Relaxed structures: Pnnm PtO2(100) on P-4m2 Ga2AsP(112) [zincblende (110)]

3 cells of PtO2(100) on 1 of Ga2AsP(112), with [01-1] along [1-10]; the film is strained by +1.5% and −0.1% in the plane and −0.7% along its normal. The learned potential PET-MAD placed the film on the substrate, for up to three pairs of terminations. DFT then relaxed up to 6 Å on each side of the interface, with the rest of the substrate held and the rest of the film rigid, and the same atoms of each slab alone.

The interface (12 As, 24 Ga, 60 O, 12 P and 30 Pt atoms), relaxed in r2SCAN+rVV10:
138
Lattice="5.5327 0 0 0 7.8446 0 0 0 60.48" pbc="T T F"
As 2.957 5.832 7.862
P 2.917 1.844 7.983
Ga 1.821 3.817 8.537
Ga 1.735 7.78 8.574
Ga 4.163 1.84 10.002
Ga 4.126 5.849 10.039
As 5.525 3.853 10.092
P 5.53 7.756 10.132
As 2.796 1.891 12.047
P 2.787 5.8 12.039
Ga 1.387 3.877 12.098
Ga 1.411 7.736 12.053
P 0 3.842 14.018
Ga 4.15 5.769 13.983
As 0 7.764 14.018
Ga 4.15 1.915 14.052
Ga 1.383 3.817 15.944
P 2.766 1.891 15.979
As 2.766 5.813 15.979
Ga 1.383 7.809 16.013
Ga 4.15 1.866 17.905
As 0 3.862 17.94
P 0 7.784 17.94
Ga 4.15 5.858 17.974
As 2.766 1.911 19.901
Ga 1.383 3.907 19.935
P 2.766 5.833 19.901
Ga 1.383 7.76 19.867
Ga 4.15 5.809 21.828
Ga 4.15 1.956 21.897
P 0 3.882 21.862
As 0 7.804 21.862
P 2.766 1.931 23.823
Ga 1.383 3.858 23.789
As 2.766 5.853 23.823
Ga 1.383 0.004 23.858
Ga 4.166 1.937 25.765
As 0.018 3.917 25.769
Ga 4.155 5.88 25.781
P 5.516 7.821 25.809
Ga 1.537 7.804 27.606
P 2.806 5.833 27.7
As 2.785 1.958 27.775
Ga 1.334 3.878 27.807
Ga 4.491 5.979 29.388
P 5.213 3.792 29.541
As 0.917 7.386 29.959
Ga 3.324 2.504 30.155
O 0.213 1.056 30.723
O 2.205 3.911 30.801
O 3.835 6.607 30.98
Pt 3.974 0.646 31.623
Pt 0.51 3.165 31.589
Pt 2.144 5.882 31.645
O 0.39 5.07 32.238
O 4.205 2.533 32.277
O 2.202 7.794 32.321
O 3.244 5.039 33.229
O 1.407 2.425 33.309
O 5.132 7.606 33.251
Pt 3.179 3.143 33.93
Pt 5.021 5.73 33.92
Pt 1.314 0.522 33.974
O 3.144 1.214 34.549
O 4.972 3.81 34.544
O 1.29 6.421 34.541
O 2.212 3.808 35.531
O 4.057 6.435 35.515
O 0.365 1.196 35.57
Pt 4.103 0.512 36.149
Pt 0.412 3.123 36.15
Pt 2.261 5.736 36.142
O 4.154 2.431 36.762
O 0.466 5.046 36.762
O 2.31 7.661 36.762
O 1.386 2.43 37.751
O 3.231 5.045 37.751
O 5.075 7.66 37.751
Pt 1.341 0.504 38.374
Pt 3.185 3.119 38.374
Pt 5.029 5.734 38.374
O 3.142 1.191 38.994
O 4.986 3.806 38.994
O 1.298 6.421 38.994
O 0.375 1.19 39.99
O 2.219 3.805 39.99
O 4.064 6.42 39.99
Pt 4.107 0.503 40.608
Pt 0.419 3.118 40.608
Pt 2.263 5.733 40.608
O 4.154 2.431 41.231
O 0.466 5.046 41.231
O 2.31 7.661 41.231
O 1.386 2.43 42.22
O 3.231 5.045 42.22
O 5.075 7.66 42.22
Pt 1.341 0.504 42.844
Pt 3.185 3.119 42.844
Pt 5.029 5.734 42.844
O 3.142 1.191 43.463
O 4.986 3.806 43.463
O 1.298 6.421 43.463
O 0.375 1.19 44.459
O 2.219 3.805 44.459
O 4.064 6.42 44.459
Pt 4.107 0.503 45.078
Pt 0.419 3.118 45.078
Pt 2.263 5.733 45.078
O 4.154 2.431 45.701
O 0.466 5.046 45.701
O 2.31 7.661 45.701
O 1.386 2.43 46.69
O 3.231 5.045 46.69
O 5.075 7.66 46.69
Pt 1.341 0.504 47.313
Pt 3.185 3.119 47.313
Pt 5.029 5.734 47.313
O 3.127 1.201 47.953
O 4.972 3.816 47.953
O 1.283 6.431 47.953
O 0.365 1.197 48.907
O 2.209 3.812 48.907
O 4.054 6.426 48.907
Pt 4.105 0.504 49.553
Pt 0.416 3.119 49.553
Pt 2.261 5.734 49.553
O 4.15 2.431 50.202
O 0.461 5.045 50.202
O 2.305 7.66 50.202
O 1.366 2.444 51.153
O 3.21 5.059 51.153
O 5.054 7.673 51.153
Pt 1.328 0.511 51.769
Pt 3.172 3.126 51.769
Pt 5.016 5.741 51.769
O 2.915 1.347 52.606
O 4.76 3.962 52.606
O 1.071 6.577 52.606

The strained slab of Pnnm PtO2(100) alone (60 O and 30 Pt atoms), relaxed in r2SCAN+rVV10:
90
Lattice="5.5327 0 0 0 7.8446 0 0 0 35.84" pbc="T T F"
O 0.118 1.398 7.003
O 1.963 4.012 7.003
O 3.807 6.627 7.003
Pt 4.106 0.532 7.892
Pt 0.418 3.147 7.892
Pt 2.262 5.762 7.892
O 4.146 2.459 8.511
O 0.457 5.075 8.511
O 2.302 7.69 8.511
O 1.398 2.44 9.478
O 3.243 5.055 9.479
O 5.087 7.67 9.478
Pt 1.347 0.518 10.111
Pt 3.191 3.133 10.111
Pt 5.035 5.748 10.111
O 3.129 1.218 10.745
O 4.973 3.833 10.745
O 1.284 6.447 10.745
O 0.366 1.215 11.718
O 2.21 3.83 11.718
O 4.054 6.445 11.718
Pt 4.108 0.521 12.341
Pt 0.42 3.135 12.341
Pt 2.264 5.75 12.34
O 4.157 2.445 12.953
O 0.469 5.059 12.953
O 2.313 7.674 12.953
O 1.389 2.444 13.942
O 3.234 5.059 13.942
O 5.078 7.673 13.942
Pt 1.344 0.518 14.565
Pt 3.188 3.133 14.565
Pt 5.032 5.747 14.565
O 3.145 1.205 15.185
O 4.989 3.82 15.185
O 1.301 6.435 15.185
O 0.378 1.204 16.18
O 2.223 3.818 16.18
O 4.067 6.433 16.18
Pt 4.11 0.517 16.799
Pt 0.422 3.132 16.799
Pt 2.266 5.746 16.799
O 4.157 2.445 17.422
O 0.469 5.059 17.422
O 2.313 7.674 17.422
O 1.389 2.444 18.411
O 3.234 5.059 18.411
O 5.078 7.673 18.411
Pt 1.344 0.518 19.034
Pt 3.188 3.133 19.034
Pt 5.032 5.747 19.034
O 3.145 1.205 19.654
O 4.989 3.82 19.654
O 1.301 6.435 19.654
O 0.378 1.204 20.649
O 2.223 3.818 20.649
O 4.067 6.433 20.649
Pt 4.11 0.517 21.268
Pt 0.422 3.132 21.268
Pt 2.266 5.746 21.268
O 4.157 2.445 21.891
O 0.469 5.059 21.891
O 2.313 7.674 21.891
O 1.389 2.444 22.88
O 3.234 5.059 22.88
O 5.078 7.673 22.88
Pt 1.344 0.518 23.503
Pt 3.188 3.133 23.503
Pt 5.032 5.747 23.503
O 3.131 1.215 24.144
O 4.975 3.829 24.144
O 1.286 6.444 24.144
O 0.368 1.21 25.098
O 2.212 3.825 25.098
O 4.057 6.44 25.098
Pt 4.108 0.518 25.744
Pt 0.419 3.133 25.744
Pt 2.264 5.747 25.744
O 4.153 2.444 26.393
O 0.464 5.059 26.393
O 2.309 7.674 26.393
O 1.369 2.457 27.343
O 3.213 5.072 27.343
O 5.058 7.687 27.343
Pt 1.331 0.525 27.959
Pt 3.175 3.14 27.959
Pt 5.019 5.754 27.959
O 2.918 1.361 28.797
O 4.763 3.975 28.797
O 1.074 6.59 28.797
